Relaxed structures from a DFT study of N on O's site in amorphous InGaZnO4

They can include metastable forms and reference structures, such as a clean host or a free molecule. Learned potentials proposed many of the starting structures, and made any amorphous part.

A periodic cell (Ga24In24NO95Zn24, charge +1), relaxed in r2SCAN:
168
Lattice="12.9591 0 0 0 12.9591 0 0 0 12.9591" pbc="T T T"
O 7.569 0.494 0.153
O 10.463 0.602 0.216
O 3.339 5.684 0.296
Zn 1.137 10.104 0.264
In 5.392 6.101 0.41
In 10.258 2.647 0.582
Zn 11.202 9.664 0.564
O 7.478 6.691 1.042
In 12.055 6.757 0.973
Zn 8.133 8.555 0.985
O 0.447 0.877 1.113
O 2.815 9.655 1.149
Zn 11.848 12.643 1.108
O 10.287 8.017 1.227
O 9.681 4.544 1.275
O 12.555 10.848 1.343
In 2.473 4.21 1.524
O 6.679 2.626 1.561
O 6.312 9.548 1.644
In 4.346 11.068 1.615
O 3.495 12.943 1.624
O 8.982 11.504 1.738
Ga 7.095 0.882 1.913
O 3.969 2.909 2.065
Zn 1.659 12.654 2.107
O 0.9 7.002 2.213
O 5.462 5.384 2.343
O 0.582 3.92 2.401
Ga 7.398 10.912 2.391
O 6.151 12.315 2.396
N 9.374 8.082 2.505
O 10.934 2.442 2.607
Ga 5.578 3.577 2.67
In 2.339 8.361 2.663
Ga 8.085 6.564 2.822
Ga 3.681 1.317 2.886
O 11.603 5.996 2.985
O 8.472 0.997 3.134
In 12.884 1.979 3.08
O 4.206 7.643 3.213
Zn 9.896 12.596 3.23
O 11.784 12.591 3.174
In 10.309 4.306 3.299
Ga 0.55 5.554 3.303
Ga 12.612 10.919 3.277
O 1.471 11.178 3.308
O 1.926 1.254 3.503
O 2.675 5.163 3.565
Zn 10.838 7.822 3.726
O 8.434 5.052 3.827
Ga 4.403 5.883 3.838
O 4.263 10.692 3.782
In 5.609 9.013 3.86
O 12.018 9.352 3.992
O 5.081 1.318 4.105
O 6.996 7.367 4.101
O 7.274 10.263 4.064
Zn 5.206 12.321 4.441
O 5.385 4.137 4.48
O 1.992 8.884 4.666
Ga 2.474 10.812 4.91
In 8.069 1.098 5.102
O 0.507 5.518 5.139
O 12.944 1.707 5.171
Zn 7.208 4.582 5.219
O 9.497 12.121 5.175
Ga 1.765 1.135 5.447
O 10.9 3.995 5.367
O 3.075 12.598 5.377
O 11.076 7.141 5.562
Zn 8.206 10.744 5.594
In 2.347 4.704 5.705
O 4.008 6.18 5.723
O 6.758 12.5 5.742
In 12.953 8.95 5.833
In 4.897 2.551 5.938
O 2.777 2.678 5.878
Ga 11.805 5.463 5.94
Ga 7.205 7.713 5.906
O 0.618 10.966 5.892
O 7.105 2.729 6.008
O 5.666 8.718 6.07
Zn 11.48 2.295 6.247
In 3.119 8.067 6.297
O 8.581 8.893 6.429
O 9.575 1.5 6.607
O 6.995 6.009 6.635
O 3.319 10.17 6.642
Ga 10.176 7.978 6.94
Ga 9.945 12.614 6.896
O 1.2 7.869 7.123
O 1.403 0.357 7.274
O 11.369 9.324 7.254
O 4.749 1.007 7.449
Ga 0.151 11.9 7.354
Ga 5.276 5.933 7.478
In 3.362 12.167 7.458
Ga 6.313 12.801 7.499
O 4.779 4.125 7.563
Zn 8.085 2.453 7.709
O 12.145 5.512 7.732
O 11.549 12.792 7.673
O 2.027 5.018 7.77
O 8.717 11.681 7.943
O 4.217 7.411 8.05
O 12.452 2.452 8.14
In 5.209 9.439 8.072
O 5.301 11.475 8.149
O 9.572 6.849 8.213
Zn 8.533 9.795 8.407
O 7.151 0.974 8.645
Zn 8.05 5.714 8.613
Zn 1.35 1.7 8.676
Ga 3.309 4.141 8.719
In 0.834 6.564 8.658
O 8.317 3.835 8.93
Ga 12.184 4.088 8.856
O 0.095 11.028 9.046
O 6.992 8.949 9.06
Zn 11.83 9.541 9.132
O 6.178 6.06 9.22
Zn 11.607 1.008 9.292
O 2.944 2.468 9.34
O 2.676 12.278 9.42
In 4.877 1.525 9.56
Zn 8.513 12.95 9.609
O 9.848 1.394 9.829
O 12.29 7.721 9.817
O 9.903 9.31 9.841
O 4.141 9.431 9.932
O 10.806 4.357 10.065
Ga 9.382 3.14 10.247
O 0.443 4.66 10.15
O 3.842 5.124 10.226
In 10.331 7.029 10.178
In 4.01 7.365 10.185
Ga 1.063 11.988 10.27
O 0.322 0.775 10.427
Zn 5.892 4.595 10.447
O 1.968 7.053 10.444
Zn 7.026 7.653 10.487
O 5.939 2.73 10.772
O 8.456 6.396 10.757
O 5.02 12.886 10.775
In 3.794 11.216 10.89
Ga 9.021 10.128 11.233
O 8.198 11.829 11.161
Zn 0.463 7.643 11.458
Ga 12.037 4.767 11.589
In 2.185 5.075 11.561
O 5.401 7.563 11.804
O 1.765 11.211 11.759
O 8.822 3.223 11.996
Zn 6.376 12.465 11.958
O 10.8 6.124 12.129
O 7.82 9.053 12.099
In 0.636 1.885 12.26
O 11.914 3.082 12.319
O 6.57 4.788 12.306
O 10.253 10.842 12.383
Zn 6.844 2.801 12.484
O 0.379 5.794 12.53
O 2.089 3.245 12.578
In 8.645 5.413 12.634
Zn 5.877 9.278 12.555
O 5.101 10.997 12.586
O 12.771 8.615 12.901
Ga 9.139 12.329 12.934

A periodic cell (Ga24In24NO95Zn24, charge +1), relaxed in HSE06:
168
Lattice="12.9591 0 0 0 12.9591 0 0 0 12.9591" pbc="T T T"
O 7.541 0.51 0.155
O 10.438 0.611 0.245
O 3.345 5.678 0.27
Zn 1.138 10.094 0.262
In 5.394 6.099 0.401
In 10.269 2.656 0.581
Zn 11.212 9.671 0.553
In 12.075 6.771 0.969
Zn 8.114 8.558 1.005
O 0.437 0.889 1.114
O 7.484 6.685 1.052
Zn 11.842 12.653 1.121
O 2.799 9.662 1.185
O 9.655 4.528 1.279
O 10.313 8.025 1.254
O 12.563 10.847 1.347
In 2.485 4.216 1.494
O 6.67 2.64 1.577
O 6.319 9.559 1.65
In 4.318 11.079 1.618
O 3.467 12.941 1.625
O 8.942 11.526 1.741
Ga 7.09 0.901 1.915
O 3.96 2.913 2.034
Zn 1.638 12.666 2.136
O 0.896 7.03 2.234
O 5.427 5.393 2.329
O 0.611 3.927 2.376
Ga 7.356 10.95 2.385
O 6.122 12.347 2.38
N 9.413 8.081 2.487
O 10.961 2.468 2.594
Ga 5.553 3.589 2.665
In 2.352 8.361 2.687
Ga 8.115 6.582 2.822
Ga 3.67 1.33 2.864
O 11.621 5.976 2.957
In 12.901 2.017 3.076
O 8.456 1 3.154
O 4.217 7.667 3.236
Zn 9.878 12.603 3.24
O 11.76 12.569 3.165
In 10.31 4.31 3.293
Ga 0.577 5.551 3.288
Ga 12.597 10.911 3.276
O 1.447 11.193 3.341
O 1.927 1.272 3.499
O 2.671 5.173 3.545
Zn 10.877 7.788 3.729
O 8.456 5.081 3.838
Ga 4.386 5.896 3.831
O 4.269 10.704 3.772
In 5.613 9.037 3.885
O 11.999 9.365 4.038
O 5.048 1.35 4.091
O 7.036 7.419 4.085
O 7.239 10.34 4.076
Zn 5.215 12.341 4.437
O 5.374 4.153 4.468
O 1.994 8.892 4.675
Ga 2.473 10.817 4.919
In 8.018 1.126 5.099
O 0.516 5.474 5.12
O 12.954 1.7 5.151
Zn 7.202 4.587 5.204
O 9.557 12.013 5.174
O 10.913 3.957 5.349
Ga 1.773 1.148 5.443
Zn 8.564 10.434 5.358
O 3.065 12.602 5.388
O 11.066 7.068 5.554
In 2.361 4.717 5.704
O 3.98 6.198 5.712
O 6.7 12.631 5.736
In 4.891 2.556 5.934
O 2.781 2.697 5.862
Ga 11.826 5.411 5.926
Ga 7.2 7.683 5.902
In 0.012 8.975 5.854
O 0.639 10.963 5.942
O 7.085 2.758 6.015
O 5.688 8.71 6.073
Zn 11.48 2.248 6.241
In 3.118 8.071 6.31
O 8.641 8.791 6.403
O 9.534 1.453 6.561
O 6.984 6 6.628
O 3.332 10.164 6.634
Ga 9.916 12.582 6.885
Ga 10.222 7.877 6.963
O 1.202 7.861 7.119
O 1.411 0.379 7.278
O 11.37 9.26 7.257
Ga 0.145 11.943 7.356
O 4.72 1.035 7.481
Ga 5.293 5.933 7.504
In 3.356 12.163 7.453
Ga 6.279 12.831 7.487
O 4.758 4.144 7.551
O 11.548 12.857 7.595
Zn 8.062 2.429 7.712
O 12.15 5.499 7.719
O 2.02 5.025 7.764
O 8.807 11.665 8.028
O 4.241 7.416 8.051
In 5.233 9.449 8.062
O 5.29 11.479 8.114
O 12.451 2.464 8.151
O 9.586 6.825 8.268
Zn 8.553 9.79 8.401
O 7.154 0.95 8.648
In 0.824 6.563 8.649
Zn 1.346 1.713 8.685
Ga 3.3 4.153 8.711
Zn 8.074 5.677 8.658
O 8.359 3.802 8.927
Ga 12.18 4.096 8.863
O 7.009 8.933 9.027
Zn 11.815 9.548 9.131
O 0.024 11.085 9.053
O 6.202 6.039 9.225
Zn 11.611 1 9.274
O 2.938 2.489 9.348
O 2.656 12.233 9.402
In 4.845 1.524 9.583
Zn 8.529 12.932 9.612
O 12.28 7.721 9.81
O 9.865 1.375 9.856
O 9.898 9.305 9.879
O 4.175 9.437 9.925
O 10.821 4.33 10.085
O 0.439 4.685 10.148
O 3.831 5.145 10.212
In 10.323 7.064 10.224
In 3.995 7.386 10.178
Ga 9.401 3.116 10.258
Ga 1.051 11.989 10.27
O 0.331 0.779 10.447
O 1.966 7.063 10.424
Zn 5.857 4.594 10.47
Zn 7.022 7.65 10.48
O 5.913 2.725 10.778
O 8.462 6.405 10.79
O 4.986 12.878 10.778
In 3.778 11.205 10.882
O 8.182 11.831 11.191
Ga 9.009 10.137 11.257
Zn 0.45 7.63 11.442
In 2.182 5.085 11.547
Ga 12.04 4.771 11.593
O 1.761 11.181 11.734
O 5.385 7.561 11.798
O 8.828 3.223 11.999
Zn 6.349 12.458 11.963
O 10.81 6.127 12.137
O 7.81 9.056 12.108
In 0.633 1.893 12.27
O 11.927 3.094 12.339
O 6.569 4.788 12.313
O 10.233 10.853 12.404
Zn 6.849 2.798 12.481
O 0.385 5.803 12.527
O 2.076 3.258 12.555
In 8.639 5.403 12.645
Zn 5.871 9.28 12.559
O 5.068 10.989 12.593
O 12.77 8.612 12.89
Ga 9.117 12.346 12.943

A periodic cell (Ga24In24NO95Zn24, net moment 1 μB), relaxed in r2SCAN:
168
Lattice="12.9591 0 0 0 12.9591 0 0 0 12.9591" pbc="T T T"
O 7.56 0.437 0.155
O 10.419 0.623 0.239
Zn 1.181 10.194 0.188
O 3.337 5.756 0.274
In 5.369 6.186 0.38
Zn 11.291 9.814 0.498
In 10.232 2.655 0.587
Zn 8.768 8.268 0.78
In 12.022 6.921 0.942
O 0.458 0.944 1.121
O 7.616 6.79 1.147
O 2.772 9.701 1.137
Zn 11.842 12.739 1.129
O 9.597 4.509 1.26
O 12.642 10.975 1.29
O 6.633 2.563 1.517
O 10.488 8.347 1.505
In 2.507 4.314 1.567
In 4.359 11.032 1.57
O 3.494 12.915 1.625
O 6.081 9.583 1.67
O 8.949 11.401 1.694
Ga 7.085 0.832 1.904
O 3.971 2.933 2.027
Zn 1.646 12.644 2.097
O 0.816 7.029 2.21
O 5.609 5.364 2.258
Ga 7.351 10.792 2.328
O 0.614 3.974 2.411
O 6.183 12.263 2.461
O 10.946 2.517 2.607
In 2.26 8.394 2.63
Ga 5.596 3.558 2.669
Ga 3.66 1.34 2.836
O 11.481 6.019 2.936
Ga 7.593 6.315 2.96
O 4.125 7.689 3.013
O 8.482 0.965 3.101
In 12.893 2.054 3.066
Ga 12.571 10.924 3.232
Zn 9.831 12.482 3.21
O 11.714 12.578 3.165
In 10.18 4.344 3.3
Ga 0.373 5.593 3.269
O 1.428 11.187 3.325
O 1.916 1.268 3.49
O 2.825 5.223 3.534
Zn 10.625 7.907 3.602
O 8.156 4.689 3.703
Ga 4.553 6.019 3.831
O 4.214 10.698 3.795
In 5.494 9.002 3.89
O 11.901 9.391 3.941
O 7.426 9.931 3.925
O 5.052 1.318 4.071
O 6.276 6.96 4.146
N 8.8 7.418 4.088
Zn 5.113 12.338 4.433
O 5.355 4.111 4.462
O 1.934 8.861 4.661
Ga 2.441 10.799 4.904
In 8.042 1.033 5.065
O 0.515 5.491 5.09
O 12.923 1.746 5.151
O 9.409 12.068 5.159
Zn 7.153 4.481 5.311
Ga 1.741 1.151 5.437
O 10.848 4.075 5.364
O 3.05 12.604 5.369
Zn 8.089 10.668 5.532
In 2.406 4.746 5.602
O 11.288 7.245 5.616
Ga 7.458 7.663 5.587
O 4.009 6.263 5.723
O 6.718 12.41 5.708
In 12.883 8.925 5.772
In 4.861 2.538 5.913
O 2.75 2.699 5.873
Ga 11.828 5.502 5.944
O 0.641 10.93 5.915
O 7.062 2.619 6.023
O 5.971 8.796 6.031
Zn 11.44 2.337 6.205
In 3.028 8.073 6.35
O 8.633 8.982 6.525
O 9.573 1.476 6.551
O 7.094 6.019 6.575
O 3.388 10.155 6.575
Ga 10.22 8.046 6.909
Ga 9.926 12.576 6.863
O 1.142 7.929 7.168
O 1.378 0.37 7.254
O 11.386 9.42 7.264
Ga 0.142 11.886 7.348
O 4.754 0.993 7.418
Ga 5.334 6.004 7.362
In 3.371 12.151 7.429
O 4.824 4.183 7.501
Ga 6.327 12.784 7.484
O 11.533 12.78 7.637
Zn 8.111 2.413 7.692
O 2.076 5.086 7.702
O 12.17 5.474 7.735
O 4.299 7.467 8.004
In 5.33 9.434 7.993
O 8.703 11.736 7.977
O 12.438 2.467 8.128
O 9.627 6.869 8.172
O 5.304 11.476 8.159
Zn 8.094 5.716 8.436
Zn 8.563 9.806 8.379
O 7.129 0.981 8.646
Zn 1.375 1.741 8.631
In 0.827 6.552 8.645
Ga 3.355 4.211 8.658
O 8.39 3.852 8.845
Ga 12.177 4.082 8.889
O 6.251 6.088 9.143
Zn 11.87 9.551 9.129
O 0.107 11.076 9.068
Zn 11.616 1.003 9.249
O 7.016 9.104 9.214
O 2.974 2.533 9.274
O 2.71 12.335 9.379
In 4.895 1.556 9.525
Zn 8.527 0.012 9.603
O 9.862 1.427 9.807
O 12.293 7.714 9.808
O 9.934 9.307 9.832
O 4.095 9.463 9.8
O 10.807 4.417 10.105
In 4.024 7.428 10.141
Ga 9.383 3.172 10.226
O 0.451 4.661 10.166
O 3.872 5.181 10.192
In 10.326 7.044 10.155
Ga 1.106 12.059 10.248
O 0.342 0.836 10.417
Zn 5.918 4.659 10.402
O 1.988 7.068 10.411
Zn 7.034 7.619 10.407
O 5.949 2.795 10.732
O 5.001 0.001 10.798
O 8.47 6.416 10.784
In 3.857 11.224 10.816
O 8.187 11.828 11.135
Ga 9.042 10.151 11.192
Zn 0.498 7.688 11.424
In 2.197 5.116 11.543
Ga 12.034 4.826 11.631
O 1.841 11.291 11.717
O 5.445 7.613 11.764
Zn 6.378 12.442 11.926
O 8.787 3.224 11.962
O 10.771 6.199 12.191
O 7.968 9.066 12.208
In 0.644 1.952 12.26
O 11.904 3.131 12.345
O 6.553 4.851 12.305
O 10.304 10.925 12.291
Zn 6.787 2.836 12.476
O 0.372 5.878 12.514
O 5.145 10.958 12.511
O 2.085 3.321 12.604
In 8.62 5.383 12.625
Zn 6.046 9.265 12.645
O 12.831 8.716 12.83
Ga 9.131 12.312 12.926

A periodic cell (Ga24In24NO95Zn24, net moment 1 μB), relaxed in HSE06:
168
Lattice="12.9591 0 0 0 12.9591 0 0 0 12.9591" pbc="T T T"
O 7.537 0.436 0.159
Zn 1.188 10.184 0.184
O 10.399 0.627 0.268
O 3.347 5.738 0.255
In 5.372 6.16 0.355
Zn 11.311 9.817 0.491
In 10.253 2.658 0.58
Zn 8.776 8.257 0.776
In 12.04 6.929 0.931
O 0.45 0.957 1.129
O 7.634 6.774 1.148
O 9.6 4.494 1.248
O 2.756 9.707 1.176
Zn 11.838 12.748 1.15
O 12.656 10.978 1.292
O 6.623 2.566 1.521
O 10.506 8.34 1.489
In 2.524 4.318 1.557
In 4.342 11.031 1.577
O 3.483 12.908 1.64
O 6.053 9.599 1.678
O 8.91 11.407 1.697
Ga 7.085 0.841 1.909
O 3.966 2.931 2.018
Zn 1.636 12.655 2.123
O 5.587 5.375 2.242
O 0.82 7.042 2.213
Ga 7.316 10.807 2.333
O 0.643 3.987 2.399
O 6.167 12.283 2.463
O 10.978 2.541 2.592
Ga 5.582 3.572 2.653
In 2.258 8.396 2.656
Ga 3.658 1.343 2.834
O 11.493 6.011 2.912
Ga 7.606 6.33 2.96
O 8.466 0.966 3.121
In 12.915 2.091 3.066
O 4.112 7.708 3.057
Ga 12.565 10.917 3.229
Zn 9.802 12.464 3.219
O 11.681 12.544 3.162
In 10.19 4.347 3.283
Ga 0.382 5.598 3.255
O 1.409 11.206 3.356
O 1.919 1.282 3.492
O 2.838 5.221 3.529
Zn 10.647 7.901 3.592
O 8.182 4.715 3.698
Ga 4.554 6.028 3.829
O 4.21 10.703 3.8
In 5.483 9.013 3.908
O 7.397 9.95 3.928
O 11.912 9.389 3.958
O 5.026 1.323 4.083
O 6.279 6.966 4.132
N 8.801 7.439 4.087
O 5.36 4.112 4.447
Zn 5.115 12.343 4.431
O 1.926 8.865 4.671
Ga 2.433 10.799 4.916
In 8.036 1.028 5.076
O 12.933 1.749 5.137
O 0.524 5.476 5.071
O 9.399 12.056 5.171
O 10.865 4.075 5.344
Zn 7.154 4.476 5.287
Ga 1.748 1.161 5.439
O 3.037 12.604 5.386
Zn 8.109 10.643 5.53
In 2.415 4.757 5.595
O 11.29 7.231 5.616
Ga 7.453 7.663 5.581
O 4.002 6.276 5.724
O 6.714 12.434 5.715
In 12.884 8.934 5.786
In 4.86 2.543 5.907
O 2.757 2.716 5.86
Ga 11.844 5.495 5.932
O 7.056 2.618 6.017
O 5.977 8.793 6.034
O 0.652 10.918 5.955
Zn 11.444 2.332 6.192
In 3.025 8.076 6.356
O 9.566 1.465 6.539
O 8.641 8.96 6.531
O 7.094 6.02 6.56
O 3.384 10.145 6.573
Ga 10.225 8.022 6.91
Ga 9.925 12.573 6.864
O 1.143 7.915 7.16
O 1.381 0.382 7.258
O 11.387 9.39 7.271
O 4.742 1.01 7.432
Ga 5.342 6.009 7.361
Ga 0.146 11.904 7.358
In 3.364 12.141 7.427
O 4.819 4.196 7.489
Ga 6.298 12.803 7.477
O 11.539 12.8 7.614
Zn 8.1 2.402 7.692
O 2.079 5.092 7.693
O 12.182 5.464 7.723
O 4.312 7.47 8.007
In 5.339 9.431 7.996
O 8.746 11.715 7.993
O 12.44 2.473 8.14
O 5.292 11.469 8.117
O 9.633 6.867 8.193
Zn 8.108 5.694 8.407
Zn 8.574 9.79 8.388
O 7.138 0.961 8.635
Zn 1.374 1.748 8.639
Ga 3.356 4.221 8.647
In 0.824 6.549 8.635
O 8.416 3.838 8.837
Ga 12.18 4.089 8.891
O 6.276 6.069 9.131
Zn 11.862 9.555 9.132
O 0.077 11.103 9.082
Zn 11.622 1.002 9.247
O 7.014 9.097 9.208
O 2.978 2.546 9.268
O 2.701 12.309 9.368
In 4.869 1.55 9.539
Zn 8.535 12.955 9.595
O 9.869 1.415 9.816
O 12.284 7.707 9.799
O 4.11 9.462 9.802
O 9.929 9.307 9.863
O 10.819 4.397 10.11
In 4.01 7.437 10.137
Ga 9.397 3.159 10.223
O 0.452 4.676 10.161
O 3.868 5.192 10.18
In 10.32 7.06 10.17
Ga 1.105 12.061 10.252
O 0.355 0.837 10.441
Zn 5.908 4.65 10.397
O 1.988 7.065 10.393
Zn 7.025 7.599 10.391
O 5.93 2.784 10.726
O 8.485 6.447 10.831
In 3.846 11.214 10.813
O 5 12.935 10.771
O 8.188 11.831 11.148
Ga 9.038 10.159 11.218
Zn 0.484 7.665 11.408
In 2.199 5.114 11.534
Ga 12.041 4.826 11.628
O 1.846 11.272 11.702
O 5.432 7.603 11.761
Zn 6.365 12.423 11.926
O 8.799 3.222 11.956
O 10.794 6.198 12.185
O 7.96 9.093 12.238
In 0.648 1.956 12.275
O 11.918 3.134 12.346
O 6.564 4.844 12.295
O 10.294 10.933 12.315
Zn 6.8 2.826 12.464
O 0.383 5.876 12.51
O 5.117 10.952 12.514
O 2.081 3.326 12.593
In 8.626 5.369 12.627
Zn 6.035 9.262 12.651
O 12.839 8.712 12.815
Ga 9.116 12.319 12.938

A periodic cell (Ga24In24NO95Zn24, charge -1), relaxed in r2SCAN:
168
Lattice="12.9591 0 0 0 12.9591 0 0 0 12.9591" pbc="T T T"
O 7.585 0.494 0.107
O 10.419 0.613 0.238
O 3.315 5.748 0.234
Zn 1.169 10.201 0.18
In 5.352 6.202 0.38
Zn 11.292 9.801 0.498
In 10.245 2.643 0.596
Zn 8.771 8.318 0.792
In 12.044 6.917 0.964
O 0.435 0.943 1.122
O 2.773 9.691 1.106
O 7.641 6.813 1.202
Zn 11.824 12.729 1.155
O 9.645 4.503 1.267
O 12.635 10.964 1.303
O 6.664 2.626 1.53
In 2.538 4.291 1.546
O 10.503 8.327 1.502
In 4.328 11.037 1.571
O 3.437 12.9 1.608
O 6.101 9.566 1.699
O 8.92 11.387 1.69
Ga 7.092 0.88 1.847
O 3.934 2.854 2.04
Zn 1.605 12.636 2.113
O 5.369 5.341 2.216
O 0.836 7.068 2.22
Ga 7.293 10.858 2.314
O 6.119 12.335 2.281
O 0.621 3.987 2.373
O 10.946 2.51 2.624
Ga 5.527 3.566 2.639
In 2.242 8.47 2.662
Ga 3.663 1.259 2.883
O 11.533 6.027 2.963
O 8.481 0.917 3.077
In 12.91 2.078 3.058
Ga 7.803 6.637 3.06
O 4.099 7.754 3.091
O 11.702 12.566 3.166
In 10.227 4.363 3.302
Ga 0.484 5.603 3.277
Ga 12.558 10.913 3.261
O 1.425 11.146 3.317
Zn 9.81 12.419 3.286
O 1.9 1.248 3.499
O 2.759 5.249 3.532
O 8.277 4.953 3.734
Zn 10.642 7.834 3.652
Ga 4.527 6.05 3.807
O 4.205 10.752 3.798
In 5.507 9.04 3.944
O 11.916 9.365 3.959
O 5.084 1.26 4.072
O 6.289 6.937 4.128
N 8.727 7.953 4.116
O 7.082 10.475 4.083
O 5.344 4.089 4.437
Zn 5.452 12.217 4.358
O 1.933 8.882 4.694
Zn 8.807 9.875 4.831
Ga 2.451 10.834 4.919
In 7.962 1.276 4.975
O 12.91 1.749 5.142
O 0.523 5.439 5.101
O 9.633 11.612 5.086
Zn 7.122 4.604 5.211
O 10.839 4.023 5.377
O 2.959 12.628 5.408
Ga 1.711 1.149 5.46
In 2.426 4.731 5.623
O 11.287 7.184 5.635
O 4.01 6.25 5.718
Ga 7.435 7.665 5.652
O 6.776 12.735 5.723
In 12.887 8.918 5.796
In 4.881 2.5 5.907
O 2.764 2.685 5.861
Ga 11.839 5.443 5.942
O 0.614 10.932 5.919
O 7.087 2.804 6.047
O 5.895 8.702 6.063
Zn 11.401 2.259 6.192
In 3.056 8.081 6.345
O 9.525 1.342 6.415
O 7.086 6.026 6.6
O 8.662 8.863 6.637
O 3.402 10.167 6.589
Ga 9.813 12.407 6.72
Ga 10.244 7.934 6.982
O 1.166 7.913 7.169
O 1.309 0.392 7.293
O 11.392 9.338 7.287
Ga 0.084 11.909 7.327
O 4.777 1.01 7.448
Ga 5.327 5.999 7.378
In 3.41 12.193 7.418
O 4.815 4.181 7.503
Ga 6.448 12.767 7.501
O 11.416 12.726 7.563
Zn 8.109 2.394 7.683
O 2.074 5.067 7.716
O 12.186 5.443 7.734
O 4.288 7.451 8.026
In 5.317 9.448 7.995
O 8.6 11.782 7.988
O 12.386 2.448 8.119
O 5.347 11.492 8.118
O 9.674 6.748 8.238
Zn 8.503 9.851 8.332
Zn 8.092 5.67 8.432
In 0.82 6.541 8.639
O 7.128 1.025 8.699
Zn 1.36 1.738 8.674
Ga 3.357 4.197 8.666
O 8.432 3.818 8.842
Ga 12.159 4.062 8.898
Zn 11.847 9.554 9.145
O 0.044 11.108 9.064
Zn 11.582 0.943 9.17
O 6.272 6.075 9.155
O 6.994 9.121 9.236
O 2.97 2.529 9.299
O 2.713 12.308 9.361
In 4.923 1.559 9.521
Zn 8.545 0.03 9.616
O 9.883 1.419 9.843
O 12.285 7.71 9.818
O 9.906 9.304 9.814
O 4.082 9.472 9.802
O 10.811 4.411 10.131
Ga 9.398 3.162 10.248
O 0.446 4.635 10.17
O 3.875 5.186 10.191
In 10.319 7.04 10.207
In 4.007 7.437 10.152
Ga 1.101 12.055 10.22
O 0.334 0.832 10.399
Zn 5.904 4.675 10.432
O 1.977 7.057 10.403
Zn 7.032 7.617 10.396
O 4.996 0.005 10.807
O 5.925 2.813 10.759
In 3.849 11.23 10.827
O 8.462 6.448 10.859
O 8.184 11.83 11.141
Ga 9.029 10.149 11.177
Zn 0.495 7.673 11.426
In 2.187 5.092 11.525
Ga 12.035 4.815 11.647
O 1.825 11.294 11.702
O 5.435 7.623 11.77
Zn 6.376 12.446 11.934
O 8.794 3.236 11.98
O 10.783 6.191 12.214
O 7.959 9.092 12.224
In 0.643 1.929 12.251
O 6.56 4.87 12.331
O 10.298 10.909 12.289
O 11.912 3.119 12.357
Zn 6.811 2.853 12.47
O 0.376 5.869 12.518
O 5.144 10.957 12.519
O 2.089 3.295 12.586
In 8.621 5.402 12.684
Zn 6.046 9.267 12.663
O 12.836 8.715 12.824
Ga 9.131 12.305 12.919
